Relaxed structures from a DFT study of an adatom of Li on free-standing monolayer 2H-MoS2

They can include metastable forms and reference structures, such as a clean host or a free molecule. Learned potentials proposed many of the starting structures, and made any amorphous part.

A slab (LiMo36S72, net moment 1 μB), relaxed in HSE06:
109
Lattice="18.902 0 0 -9.451 16.3696 0 0 0 19" pbc="T T F"
S 0.005 1.824 7.208
S 3.154 1.822 7.19
S 6.302 1.821 7.181
S 9.45 1.821 7.181
S 12.599 1.822 7.19
S 15.748 1.824 7.208
S -1.575 4.546 7.192
S 1.581 4.548 7.191
S 4.727 4.549 7.182
S 7.876 4.547 7.178
S 11.026 4.549 7.182
S 14.171 4.547 7.191
S -3.15 7.275 7.183
S 0.001 7.275 7.182
S 3.153 7.275 7.18
S 6.303 7.275 7.178
S 9.45 7.275 7.179
S 12.6 7.275 7.18
S -4.726 10.003 7.178
S -1.575 10.003 7.177
S 1.577 10.004 7.178
S 4.725 10.003 7.18
S 7.876 10.001 7.183
S 11.027 10.003 7.18
S -6.302 12.731 7.183
S -3.15 12.733 7.177
S 0 12.733 7.177
S 3.152 12.731 7.183
S 6.305 12.728 7.189
S 9.447 12.728 7.19
S -7.875 15.461 7.193
S -4.726 15.462 7.182
S -1.575 15.46 7.178
S 1.576 15.462 7.182
S 4.724 15.461 7.193
S 7.876 15.452 7.21
Mo 3.157 0.001 8.734
Mo 6.303 0 8.726
Mo 9.449 -0.001 8.726
Mo 12.595 0 8.734
Mo -1.575 2.742 8.744
Mo 1.594 2.737 8.744
Mo 4.732 2.732 8.73
Mo 7.876 2.73 8.725
Mo 11.021 2.732 8.731
Mo 14.159 2.736 8.745
Mo -3.151 5.461 8.734
Mo 0.001 5.461 8.734
Mo 3.157 5.462 8.73
Mo 6.303 5.458 8.726
Mo 9.45 5.458 8.726
Mo 12.596 5.462 8.731
Mo -4.727 8.186 8.726
Mo -1.575 8.187 8.726
Mo 1.577 8.186 8.726
Mo 4.727 8.184 8.725
Mo 7.876 8.182 8.726
Mo 11.025 8.184 8.726
Mo -6.299 10.911 8.726
Mo -3.15 10.913 8.723
Mo 0 10.913 8.723
Mo 3.149 10.911 8.726
Mo 6.299 10.907 8.731
Mo 9.453 10.907 8.731
Mo -4.723 13.641 8.726
Mo -1.575 13.641 8.723
Mo 1.573 13.641 8.726
Mo 4.726 13.635 8.734
Mo 7.876 13.619 8.745
Mo 11.026 13.635 8.734
Mo -9.439 16.366 8.743
Mo 6.288 16.366 8.743
S 0.017 1.833 10.287
S 3.171 1.819 10.281
S 6.308 1.819 10.272
S 9.445 1.819 10.273
S 12.581 1.818 10.281
S 15.736 1.83 10.289
S 7.876 4.547 10.272
S -1.575 4.563 10.283
S 1.587 4.564 10.28
S 4.732 4.552 10.275
S 11.021 4.552 10.275
S 14.165 4.564 10.28
S -3.151 7.284 10.274
S 0.001 7.284 10.273
S 3.154 7.28 10.273
S 6.303 7.275 10.272
S 9.45 7.275 10.272
S 12.599 7.28 10.274
S -4.724 10.005 10.271
S -1.575 10.006 10.27
S 1.574 10.005 10.271
S 4.721 9.999 10.273
S 7.876 9.995 10.275
S 11.031 9.999 10.273
S -6.295 12.726 10.273
S -3.147 12.731 10.27
S -0.002 12.731 10.269
S 3.145 12.726 10.273
S 6.293 12.714 10.282
S 9.459 12.714 10.282
S 7.874 15.438 10.284
S -7.86 15.453 10.281
S -4.718 15.458 10.274
S -1.575 15.457 10.271
S 1.568 15.458 10.274
S 4.71 15.452 10.281
Li 17.336 0.9 11.823

A slab (LiMo36S72, charge -1, net moment 2 μB), relaxed in r2SCAN+rVV10:
109
Lattice="19.0338 0 0 -9.5169 16.4837 0 0 0 19" pbc="T T F"
S 3.179 1.835 7.237
S 6.347 1.833 7.231
S 9.517 1.832 7.226
S 12.686 1.833 7.231
S 15.854 1.835 7.237
S -1.59 4.579 7.235
S 1.589 4.579 7.235
S 4.761 4.579 7.231
S 7.932 4.579 7.226
S 11.102 4.579 7.226
S 14.272 4.579 7.231
S -3.174 7.326 7.227
S -0.001 7.325 7.228
S 3.173 7.326 7.227
S 6.345 7.325 7.226
S 9.517 7.324 7.226
S 12.688 7.325 7.226
S -4.758 10.071 7.226
S -1.586 10.072 7.225
S 1.586 10.072 7.225
S 4.757 10.071 7.226
S 7.931 10.069 7.231
S 11.102 10.069 7.231
S -6.345 12.816 7.235
S -3.173 12.82 7.228
S 0 12.819 7.225
S 3.172 12.82 7.227
S 6.345 12.816 7.235
S 9.516 12.811 7.236
S -4.756 15.569 7.235
S -1.585 15.567 7.227
S 1.584 15.567 7.227
S 4.755 15.569 7.235
S 0 1.835 7.255
S -7.927 15.564 7.255
S 7.927 15.565 7.255
Mo 0 0 8.796
Mo 3.191 0.014 8.793
Mo 6.352 0 8.782
Mo 9.517 0.001 8.779
Mo 12.681 0 8.782
Mo 15.842 0.014 8.793
Mo 7.934 2.748 8.78
Mo 11.099 2.748 8.78
Mo 1.608 2.755 8.793
Mo 4.765 2.75 8.788
Mo 14.268 2.75 8.788
Mo 17.425 2.755 8.793
Mo -0.001 5.499 8.784
Mo 3.176 5.499 8.782
Mo 6.348 5.496 8.78
Mo 9.517 5.494 8.779
Mo 12.686 5.496 8.78
Mo 15.856 5.5 8.782
Mo -1.586 8.243 8.778
Mo 1.585 8.243 8.778
Mo 4.759 8.24 8.778
Mo 7.93 8.237 8.78
Mo 11.103 8.237 8.78
Mo 14.274 8.24 8.778
Mo -3.17 10.988 8.778
Mo 0 10.988 8.777
Mo 3.17 10.988 8.778
Mo 6.341 10.981 8.782
Mo 9.516 10.98 8.787
Mo 12.692 10.981 8.782
Mo -4.754 13.733 8.784
Mo -1.585 13.734 8.778
Mo 1.585 13.734 8.778
Mo 4.754 13.733 8.784
Mo 7.934 13.712 8.793
Mo 11.099 13.712 8.793
S 3.19 1.841 10.346
S 6.355 1.833 10.335
S 9.517 1.831 10.332
S 12.679 1.832 10.335
S 15.843 1.84 10.346
S 0 1.865 10.341
S -1.594 4.593 10.336
S 1.593 4.593 10.336
S 4.765 4.586 10.335
S 7.933 4.579 10.332
S 11.1 4.579 10.332
S 14.268 4.586 10.335
S -3.174 7.331 10.332
S -0.001 7.331 10.332
S 3.173 7.331 10.332
S 6.344 7.325 10.332
S 9.517 7.322 10.332
S 12.689 7.325 10.332
S -4.754 10.068 10.332
S -1.585 10.073 10.33
S 1.584 10.073 10.33
S 4.754 10.069 10.331
S 7.927 10.063 10.334
S 11.106 10.063 10.335
S -6.335 12.806 10.336
S -3.168 12.817 10.332
S 0 12.818 10.33
S 3.167 12.817 10.332
S 6.335 12.806 10.336
S 9.516 12.799 10.346
S -7.901 15.55 10.34
S -4.742 15.565 10.336
S -1.581 15.565 10.332
S 1.58 15.565 10.332
S 4.741 15.565 10.336
S 7.901 15.55 10.339
Li 0 0.001 11.775

A slab (LiMo36S72, charge -1), relaxed in r2SCAN+rVV10:
109
Lattice="19.0338 0 0 -9.5169 16.4837 0 0 0 19" pbc="T T F"
S 3.18 1.835 7.237
S 6.348 1.834 7.232
S 9.518 1.834 7.227
S 12.688 1.834 7.233
S 15.856 1.835 7.238
S -1.589 4.58 7.236
S 1.59 4.578 7.236
S 4.763 4.58 7.232
S 7.933 4.579 7.227
S 11.103 4.579 7.228
S 14.273 4.58 7.233
S -3.172 7.327 7.228
S 0.001 7.326 7.229
S 3.174 7.327 7.228
S 6.348 7.325 7.228
S 9.518 7.325 7.228
S 12.689 7.325 7.228
S -4.757 10.072 7.228
S -1.585 10.073 7.225
S 1.588 10.073 7.225
S 4.759 10.072 7.228
S 7.933 10.07 7.233
S 11.103 10.07 7.233
S -6.345 12.817 7.236
S -3.171 12.821 7.228
S 0.002 12.821 7.225
S 3.174 12.821 7.229
S 6.348 12.817 7.236
S 9.518 12.813 7.238
S -4.756 15.571 7.236
S -1.584 15.569 7.227
S 1.586 15.568 7.228
S 4.757 15.571 7.236
S 0 1.835 7.257
S -7.927 15.566 7.257
S 7.929 15.566 7.257
Mo 0.001 0 8.799
Mo 3.19 0.014 8.794
Mo 6.352 0.001 8.783
Mo 9.518 0.002 8.78
Mo 12.683 0.001 8.784
Mo 15.845 0.015 8.795
Mo 7.935 2.749 8.781
Mo 11.1 2.75 8.782
Mo 1.608 2.754 8.794
Mo 4.766 2.751 8.789
Mo 14.27 2.751 8.79
Mo 17.427 2.755 8.794
Mo -3.176 5.5 8.784
Mo 0.001 5.499 8.785
Mo 3.177 5.5 8.783
Mo 6.349 5.497 8.781
Mo 9.518 5.494 8.781
Mo 12.686 5.497 8.782
Mo -4.759 8.241 8.78
Mo -1.584 8.244 8.779
Mo 1.587 8.243 8.779
Mo 4.761 8.241 8.78
Mo 7.932 8.237 8.782
Mo 11.104 8.237 8.782
Mo -6.341 10.982 8.784
Mo -3.169 10.989 8.779
Mo 0.001 10.989 8.777
Mo 3.172 10.989 8.779
Mo 6.343 10.982 8.784
Mo 9.518 10.982 8.789
Mo -4.753 13.734 8.785
Mo -1.584 13.735 8.779
Mo 1.586 13.735 8.779
Mo 4.756 13.734 8.785
Mo 7.936 13.714 8.795
Mo 11.1 13.714 8.794
S 3.19 1.841 10.347
S 6.356 1.833 10.336
S 9.518 1.832 10.333
S 12.68 1.833 10.336
S 15.846 1.841 10.347
S 0 1.867 10.342
S -1.592 4.594 10.337
S 1.594 4.593 10.337
S 4.766 4.587 10.336
S 7.934 4.58 10.334
S 11.102 4.58 10.334
S 14.27 4.587 10.336
S -3.172 7.332 10.333
S 0.001 7.332 10.333
S 3.174 7.331 10.332
S 6.346 7.326 10.333
S 9.518 7.323 10.334
S 12.69 7.326 10.334
S -4.753 10.07 10.333
S -1.584 10.074 10.331
S 1.586 10.074 10.331
S 4.755 10.07 10.333
S 7.928 10.064 10.336
S 11.108 10.064 10.336
S -6.334 12.807 10.337
S -3.166 12.818 10.332
S 0.001 12.819 10.33
S 3.168 12.818 10.333
S 6.337 12.807 10.337
S 9.519 12.801 10.347
S -7.899 15.549 10.342
S -4.741 15.567 10.337
S -1.58 15.566 10.332
S 1.582 15.566 10.333
S 4.743 15.567 10.337
S 7.901 15.55 10.343
Li 0.001 0.001 11.775

A slab (LiMo36S72, charge -1, net moment 2 μB), relaxed in r2SCAN+rVV10:
109
Lattice="19.0338 0 0 -9.5169 16.4837 0 0 0 19" pbc="T T F"
S 0.006 1.835 7.242
S 3.176 1.834 7.22
S 6.346 1.832 7.211
S 9.515 1.832 7.212
S 12.684 1.834 7.22
S 15.855 1.835 7.242
S -1.587 4.581 7.225
S 1.591 4.581 7.22
S 4.76 4.58 7.213
S 7.93 4.58 7.209
S 11.1 4.58 7.213
S 14.269 4.581 7.22
S -3.174 7.326 7.215
S 0 7.326 7.215
S 3.173 7.327 7.212
S 6.345 7.325 7.209
S 9.516 7.325 7.209
S 12.688 7.327 7.212
S -4.759 10.073 7.21
S -1.587 10.073 7.21
S 1.585 10.073 7.21
S 4.757 10.072 7.211
S 7.93 10.07 7.212
S 11.103 10.072 7.211
S -6.345 12.82 7.214
S -3.173 12.82 7.21
S -0.001 12.82 7.21
S 3.172 12.82 7.215
S 6.344 12.815 7.22
S 9.516 12.815 7.22
S -7.93 15.567 7.224
S -4.758 15.568 7.214
S -1.587 15.567 7.21
S 1.585 15.568 7.215
S 4.756 15.567 7.224
S 7.93 15.561 7.241
Mo 3.178 0 8.772
Mo 6.347 -0.001 8.764
Mo 9.513 -0.001 8.764
Mo 12.682 0 8.772
Mo 7.93 2.749 8.763
Mo -1.586 2.764 8.782
Mo 1.609 2.761 8.779
Mo 4.766 2.75 8.767
Mo 11.095 2.75 8.768
Mo 14.252 2.761 8.779
Mo -3.176 5.5 8.772
Mo 0.003 5.5 8.772
Mo 3.178 5.499 8.767
Mo 6.346 5.496 8.763
Mo 9.514 5.496 8.763
Mo 12.682 5.499 8.768
Mo -4.76 8.245 8.764
Mo -1.587 8.245 8.765
Mo 1.586 8.245 8.764
Mo 4.759 8.241 8.762
Mo 7.93 8.239 8.762
Mo 11.101 8.241 8.762
Mo -6.343 10.987 8.764
Mo -3.173 10.989 8.762
Mo -0.001 10.989 8.762
Mo 3.17 10.987 8.764
Mo 6.343 10.981 8.767
Mo 9.517 10.981 8.767
Mo -7.928 13.731 8.771
Mo -4.756 13.735 8.764
Mo -1.587 13.736 8.762
Mo 1.583 13.735 8.765
Mo 4.755 13.731 8.772
Mo 7.93 13.71 8.779
Mo -9.503 16.475 8.781
Mo 6.33 16.475 8.782
S 0.026 1.846 10.328
S 3.193 1.833 10.323
S 6.35 1.831 10.316
S 9.51 1.831 10.317
S 12.668 1.833 10.324
S 15.834 1.847 10.328
S -1.587 4.597 10.327
S 1.598 4.596 10.324
S 4.765 4.583 10.318
S 7.93 4.58 10.315
S 11.095 4.583 10.318
S 14.262 4.596 10.324
S -3.175 7.334 10.318
S 0.001 7.334 10.318
S 3.175 7.332 10.316
S 6.345 7.326 10.315
S 9.515 7.326 10.315
S 12.685 7.332 10.316
S -4.758 10.075 10.316
S -1.587 10.076 10.316
S 1.584 10.074 10.316
S 4.755 10.068 10.316
S 7.93 10.065 10.317
S 11.106 10.068 10.316
S -6.339 12.815 10.318
S -3.171 12.819 10.315
S -0.003 12.819 10.315
S 3.166 12.815 10.318
S 6.336 12.801 10.323
S 9.525 12.801 10.323
S 7.93 15.538 10.328
S -7.916 15.559 10.326
S -4.751 15.565 10.318
S -1.587 15.566 10.316
S 1.577 15.565 10.318
S 4.743 15.559 10.326
Li 17.448 0.915 11.791

A slab (LiMo36S72, charge -2, net moment 1 μB), relaxed in r2SCAN+rVV10:
109
Lattice="19.0338 0 0 -9.5169 16.4837 0 0 0 19" pbc="T T F"
S 7.931 4.582 7.248
S 6.346 7.329 7.248
S 9.516 7.329 7.248
S 0.006 1.838 7.283
S 3.18 1.835 7.258
S 6.347 1.835 7.251
S 9.515 1.834 7.251
S 12.683 1.835 7.258
S 15.856 1.839 7.283
S -1.585 4.584 7.264
S 1.593 4.587 7.258
S 4.761 4.584 7.251
S 11.101 4.584 7.251
S 14.27 4.587 7.258
S -3.172 7.331 7.255
S 0 7.331 7.255
S 3.174 7.33 7.251
S 12.689 7.33 7.251
S -4.758 10.077 7.25
S -1.586 10.076 7.251
S 1.586 10.077 7.251
S 4.756 10.075 7.251
S 7.931 10.072 7.251
S 11.106 10.075 7.251
S -6.343 12.822 7.255
S -3.171 12.824 7.251
S -0.001 12.823 7.251
S 3.172 12.822 7.255
S 6.344 12.817 7.258
S 9.518 12.816 7.258
S -7.927 15.57 7.264
S -4.757 15.571 7.255
S -1.586 15.569 7.25
S 1.585 15.571 7.255
S 4.756 15.57 7.264
S 7.931 15.563 7.283
Mo 3.18 0.001 8.809
Mo 6.348 0.001 8.802
Mo 9.514 0 8.802
Mo 12.682 0.001 8.809
Mo -1.586 2.772 8.82
Mo 1.614 2.766 8.814
Mo 4.766 2.755 8.804
Mo 7.931 2.753 8.8
Mo 11.096 2.755 8.804
Mo 14.248 2.766 8.814
Mo -3.175 5.503 8.81
Mo 0.003 5.503 8.81
Mo 3.18 5.503 8.804
Mo 6.347 5.498 8.8
Mo 9.516 5.498 8.8
Mo 12.682 5.503 8.804
Mo -4.759 8.249 8.802
Mo -1.585 8.249 8.803
Mo 1.588 8.249 8.802
Mo 4.761 8.245 8.8
Mo 7.931 8.243 8.8
Mo 11.102 8.245 8.8
Mo -6.341 10.989 8.802
Mo -3.171 10.992 8.801
Mo 0 10.991 8.801
Mo 3.17 10.989 8.802
Mo 6.344 10.982 8.804
Mo 9.519 10.982 8.804
Mo -7.927 13.734 8.81
Mo -4.754 13.739 8.803
Mo -1.586 13.739 8.801
Mo 1.583 13.739 8.803
Mo 4.756 13.735 8.81
Mo 7.931 13.708 8.814
Mo -9.499 16.476 8.82
Mo 6.327 16.476 8.82
S 3.195 1.836 10.357
S 6.352 1.835 10.351
S 9.51 1.835 10.351
S 12.667 1.836 10.358
S 0.033 1.854 10.362
S 15.829 1.855 10.362
S -1.586 4.601 10.363
S 1.601 4.6 10.358
S 4.766 4.587 10.353
S 7.931 4.583 10.35
S 11.096 4.587 10.353
S 14.261 4.6 10.358
S -3.173 7.338 10.354
S 0.002 7.338 10.354
S 3.176 7.334 10.352
S 6.347 7.329 10.35
S 9.516 7.329 10.35
S 12.686 7.334 10.352
S -4.757 10.077 10.352
S -1.586 10.078 10.352
S 1.586 10.078 10.352
S 4.755 10.071 10.352
S 7.931 10.067 10.353
S 11.108 10.071 10.352
S -6.338 12.817 10.354
S -3.169 12.823 10.352
S -0.003 12.822 10.352
S 3.167 12.817 10.354
S 6.337 12.803 10.358
S 9.525 12.803 10.358
S 7.931 15.53 10.36
S -7.912 15.562 10.363
S -4.75 15.569 10.355
S -1.586 15.568 10.352
S 1.578 15.569 10.354
S 4.741 15.562 10.363
Li 17.449 0.913 11.752

A slab (LiMo36S72, charge -2, net moment 3 μB), relaxed in r2SCAN+rVV10:
109
Lattice="19.0338 0 0 -9.5169 16.4837 0 0 0 19" pbc="T T F"
S 3.179 1.836 7.239
S 6.346 1.831 7.232
S 9.515 1.83 7.233
S 12.682 1.834 7.238
S -1.585 4.565 7.248
S 1.589 4.583 7.234
S 4.76 4.581 7.233
S 7.93 4.579 7.23
S 11.101 4.581 7.233
S 14.273 4.58 7.236
S -3.172 7.323 7.237
S -0.001 7.324 7.238
S 3.171 7.328 7.233
S 6.345 7.326 7.231
S 9.516 7.326 7.231
S 12.689 7.327 7.233
S -4.759 10.074 7.233
S -1.587 10.073 7.232
S 1.585 10.073 7.234
S 4.758 10.074 7.234
S 7.93 10.071 7.233
S 11.101 10.075 7.234
S -6.35 12.824 7.237
S -3.173 12.82 7.233
S -0.001 12.819 7.233
S 3.175 12.824 7.238
S 6.35 12.82 7.243
S 9.51 12.82 7.243
S 7.926 15.548 7.205
S -7.941 15.571 7.25
S -4.763 15.569 7.237
S -1.587 15.565 7.232
S 1.588 15.568 7.237
S 4.767 15.569 7.249
S 0.009 1.814 7.268
S 15.856 1.817 7.266
Mo 3.179 0.009 8.793
Mo 12.681 0.008 8.793
Mo -1.584 2.749 8.806
Mo 1.622 2.773 8.796
Mo 4.766 2.752 8.787
Mo 7.93 2.75 8.784
Mo 11.096 2.751 8.787
Mo 14.241 2.765 8.796
Mo 0.005 5.492 8.794
Mo 3.173 5.498 8.788
Mo 6.347 5.495 8.784
Mo 9.513 5.495 8.784
Mo 12.688 5.497 8.788
Mo 15.858 5.493 8.794
Mo -4.759 8.243 8.786
Mo -1.587 8.247 8.787
Mo 1.586 8.243 8.786
Mo 4.758 8.243 8.784
Mo 7.93 8.241 8.784
Mo 11.102 8.243 8.784
Mo -3.171 10.988 8.785
Mo -0.004 10.988 8.785
Mo 3.172 10.987 8.786
Mo 6.345 10.98 8.789
Mo 9.515 10.98 8.789
Mo 12.688 10.988 8.786
Mo -4.757 13.737 8.788
Mo -1.587 13.735 8.785
Mo 1.582 13.737 8.787
Mo 4.761 13.732 8.794
Mo 7.929 13.75 8.802
Mo 11.099 13.732 8.794
Mo 6.386 16.436 8.805
Mo 9.466 16.43 8.805
Mo -3.172 16.48 8.786
Mo -0.003 16.479 8.786
S 3.194 1.838 10.345
S 6.35 1.832 10.338
S 9.511 1.831 10.337
S 12.667 1.836 10.345
S -1.586 4.584 10.348
S 4.765 4.583 10.339
S 7.93 4.58 10.337
S 11.096 4.583 10.338
S 14.265 4.592 10.347
S -3.174 7.33 10.34
S 0 7.331 10.34
S 3.173 7.331 10.338
S 6.345 7.326 10.337
S 9.515 7.325 10.336
S 12.687 7.33 10.337
S -4.758 10.074 10.337
S -1.587 10.075 10.34
S 1.584 10.074 10.338
S 4.756 10.07 10.339
S 7.93 10.066 10.341
S 11.104 10.07 10.338
S -6.344 12.819 10.34
S -3.171 12.818 10.339
S -0.003 12.818 10.339
S 3.169 12.818 10.34
S 6.339 12.805 10.347
S 9.521 12.805 10.347
S -7.927 15.561 10.348
S -4.756 15.566 10.34
S -1.587 15.565 10.339
S 1.581 15.566 10.34
S 4.752 15.56 10.348
S 0.034 1.833 10.355
S 15.83 1.835 10.355
S 1.596 4.596 10.351
S 7.925 15.523 10.421
Li 17.448 0.952 11.795

A slab (LiMo36S72, charge -2, net moment 1 μB), relaxed in r2SCAN+rVV10:
109
Lattice="19.0338 0 0 -9.5169 16.4837 0 0 0 19" pbc="T T F"
S 0.011 1.837 7.262
S 3.179 1.835 7.261
S 6.347 1.835 7.255
S 9.515 1.835 7.261
S 12.683 1.838 7.262
S 15.864 1.838 7.285
S -1.58 4.581 7.265
S 1.593 4.582 7.261
S 4.762 4.58 7.256
S 7.933 4.58 7.256
S 11.102 4.582 7.261
S 14.274 4.581 7.265
S -3.17 7.329 7.257
S 0.003 7.329 7.257
S 3.177 7.326 7.255
S 6.347 7.326 7.256
S 9.518 7.326 7.255
S 12.692 7.329 7.257
S -4.756 10.074 7.254
S -1.583 10.074 7.254
S 1.587 10.073 7.257
S 4.761 10.069 7.261
S 7.933 10.07 7.261
S 11.108 10.073 7.257
S -6.34 12.821 7.256
S -3.17 12.822 7.254
S 0.001 12.821 7.256
S 3.176 12.818 7.265
S 6.347 12.812 7.262
S 9.519 12.817 7.265
S -7.925 15.571 7.265
S -4.754 15.568 7.256
S -1.585 15.568 7.257
S 1.586 15.571 7.265
S 4.757 15.566 7.286
S 7.938 15.566 7.285
Mo 0.022 0.022 8.819
Mo 3.183 0.001 8.809
Mo 6.347 0.005 8.806
Mo 9.511 0.001 8.809
Mo 12.672 0.023 8.819
Mo 15.865 0.001 8.825
Mo 4.768 2.75 8.808
Mo 7.927 2.75 8.808
Mo -1.555 2.754 8.819
Mo 1.593 2.75 8.815
Mo 11.102 2.75 8.815
Mo 14.25 2.755 8.819
Mo -3.17 5.505 8.812
Mo 0.007 5.502 8.809
Mo 3.18 5.5 8.808
Mo 6.347 5.495 8.807
Mo 9.515 5.5 8.808
Mo 12.688 5.503 8.81
Mo -4.753 8.245 8.806
Mo -1.586 8.245 8.806
Mo 1.592 8.241 8.806
Mo 4.759 8.236 8.808
Mo 7.935 8.236 8.808
Mo 11.102 8.241 8.807
Mo -6.338 10.992 8.806
Mo -3.169 10.99 8.805
Mo -0.001 10.992 8.806
Mo 3.171 10.983 8.809
Mo 6.347 10.985 8.815
Mo 9.524 10.983 8.81
Mo -7.92 13.732 8.811
Mo -4.755 13.734 8.806
Mo -1.584 13.733 8.806
Mo 1.581 13.733 8.811
Mo 4.77 13.709 8.819
Mo 7.925 13.709 8.818
S 0.021 1.843 10.373
S 3.186 1.834 10.36
S 6.347 1.833 10.359
S 9.508 1.834 10.36
S 12.674 1.843 10.373
S 15.864 1.874 10.363
S -1.576 4.594 10.36
S 1.596 4.588 10.36
S 4.763 4.581 10.359
S 7.932 4.581 10.359
S 11.099 4.589 10.36
S 14.271 4.594 10.36
S -3.17 7.335 10.358
S 0.003 7.333 10.357
S 3.176 7.327 10.359
S 6.347 7.325 10.359
S 9.519 7.327 10.359
S 12.692 7.333 10.357
S -4.755 10.075 10.356
S -1.584 10.075 10.356
S 1.584 10.071 10.357
S 4.757 10.064 10.36
S 7.938 10.064 10.36
S 11.111 10.071 10.357
S -6.335 12.818 10.358
S -3.17 12.821 10.356
S -0.004 12.818 10.358
S 3.166 12.808 10.36
S 6.348 12.801 10.373
S 9.528 12.808 10.36
S 4.725 15.548 10.363
S 7.969 15.548 10.363
S -7.912 15.568 10.36
S -4.751 15.566 10.357
S -1.589 15.566 10.357
S 1.573 15.568 10.36
Li 15.861 -0.001 11.746

A slab (LiMo36S72, charge +1), relaxed in rev-vdW-DF2:
109
Lattice="19.0201 0 0 -9.5101 16.4719 0 0 0 19" pbc="T T F"
S 3.174 1.831 7.144
S 6.341 1.832 7.134
S 9.511 1.832 7.13
S 12.681 1.833 7.135
S 15.848 1.833 7.145
S -1.588 4.572 7.141
S 1.589 4.572 7.139
S 4.758 4.575 7.134
S 7.927 4.576 7.129
S 11.095 4.576 7.13
S 14.263 4.575 7.136
S -3.172 7.32 7.132
S 0 7.317 7.133
S 3.172 7.32 7.13
S 6.342 7.32 7.129
S 9.51 7.32 7.13
S 12.679 7.32 7.131
S -4.757 10.066 7.132
S -1.586 10.066 7.13
S 1.586 10.066 7.13
S 4.757 10.066 7.131
S 7.927 10.065 7.135
S 11.093 10.065 7.136
S -6.345 12.811 7.142
S -3.174 12.814 7.134
S 0 12.813 7.13
S 3.174 12.814 7.133
S 6.345 12.811 7.14
S 9.511 12.808 7.145
S -4.757 15.561 7.141
S -1.585 15.559 7.131
S 1.586 15.559 7.131
S 4.758 15.562 7.141
S 0 1.83 7.159
S -7.926 15.556 7.159
S 7.926 15.558 7.159
Mo 0 0.001 8.722
Mo 3.179 0.009 8.718
Mo 6.344 0.002 8.704
Mo 9.511 0.002 8.699
Mo 12.677 0.003 8.704
Mo 15.842 0.01 8.718
Mo 1.599 2.749 8.717
Mo 4.761 2.748 8.708
Mo 7.928 2.747 8.7
Mo 11.094 2.748 8.701
Mo 14.26 2.749 8.71
Mo 17.424 2.75 8.718
Mo 0.001 5.489 8.705
Mo 3.175 5.493 8.703
Mo 6.344 5.491 8.699
Mo 9.51 5.49 8.699
Mo 12.677 5.492 8.701
Mo 15.846 5.493 8.704
Mo -1.586 8.235 8.699
Mo 1.586 8.236 8.698
Mo 4.757 8.235 8.698
Mo 7.926 8.233 8.7
Mo 11.094 8.233 8.701
Mo 14.263 8.235 8.7
Mo -3.171 10.981 8.7
Mo 0 10.982 8.698
Mo 3.171 10.981 8.699
Mo 6.341 10.977 8.704
Mo 9.51 10.975 8.71
Mo 12.679 10.977 8.705
Mo -4.757 13.727 8.707
Mo -1.585 13.728 8.7
Mo 1.586 13.728 8.699
Mo 4.757 13.728 8.706
Mo 7.928 13.715 8.718
Mo 11.092 13.714 8.719
S 3.186 1.84 10.284
S 6.35 1.833 10.273
S 9.511 1.831 10.268
S 12.671 1.833 10.273
S 15.836 1.84 10.285
S 0.002 1.857 10.284
S -1.591 4.589 10.276
S 1.593 4.589 10.275
S 4.763 4.583 10.272
S 7.928 4.577 10.268
S 11.093 4.577 10.269
S 14.258 4.583 10.274
S -3.172 7.325 10.269
S 0.001 7.324 10.268
S 3.173 7.325 10.268
S 6.341 7.32 10.268
S 9.51 7.317 10.269
S 12.679 7.32 10.269
S -4.753 10.063 10.27
S -1.584 10.067 10.267
S 1.585 10.066 10.266
S 4.753 10.062 10.268
S 7.922 10.056 10.273
S 11.097 10.056 10.274
S -6.333 12.799 10.277
S -3.167 12.81 10.27
S 0.001 12.811 10.266
S 3.168 12.81 10.269
S 6.333 12.799 10.276
S 9.51 12.794 10.285
S -7.903 15.544 10.285
S 7.903 15.545 10.286
S -4.74 15.557 10.277
S -1.58 15.557 10.269
S 1.581 15.557 10.269
S 4.741 15.557 10.276
Li 0.002 0 11.871
